Relaxed structures from a DFT study of gaseous ReO(NMe2); name: (dimethylamido)oxorhenium

They can include metastable forms and fragments. An ion may have rearranged or come apart. Learned potentials proposed many of the starting structures.

The neutral form of ReO(NMe2) (2 C, 6 H, 1 N, 1 O and 1 Re atoms, triplet), relaxed in ωB97X-D3(BJ):
11
pbc="F F F"
Re -1.204 0.161 1.702
O -2.813 -0.194 2.023
C 1.214 0.475 0.415
N -0.143 0.001 0.159
C -0.393 -0.472 -1.184
H 1.942 -0.328 0.26
H 1.458 1.326 -0.23
H 1.316 0.814 1.456
H -1.427 -0.804 -1.268
H -0.219 0.33 -1.91
H 0.269 -1.31 -1.424

The cation of ReO(NMe2) (2 C, 6 H, 1 N, 1 O and 1 Re atoms, charge +1, quartet), relaxed in ωB97X-D3(BJ):
11
pbc="F F F"
Re -1.106 0.207 1.702
O -2.696 -0.145 2.037
C 1.214 0.476 0.414
N -0.15 -0.002 0.138
C -0.437 -0.496 -1.202
H 1.934 -0.334 0.283
H 1.457 1.324 -0.228
H 1.295 0.823 1.464
H -1.476 -0.815 -1.26
H -0.255 0.302 -1.927
H 0.221 -1.34 -1.423

The anion of ReO(NMe2) (2 C, 6 H, 1 N, 1 O and 1 Re atoms, charge -1, doublet), relaxed in ωB97X-D3(BJ):
11
pbc="F F F"
Re 0.243 1.84 -1.078
O 0.232 2.685 -2.559
C -0.323 -1.187 -0.556
N 0.01 0.141 -0.133
C 0.224 0.26 1.294
H -0.468 -1.195 -1.638
H 0.476 -1.907 -0.307
H -1.249 -1.549 -0.078
H 0.466 1.301 1.549
H 1.063 -0.368 1.637
H -0.674 -0.021 1.87
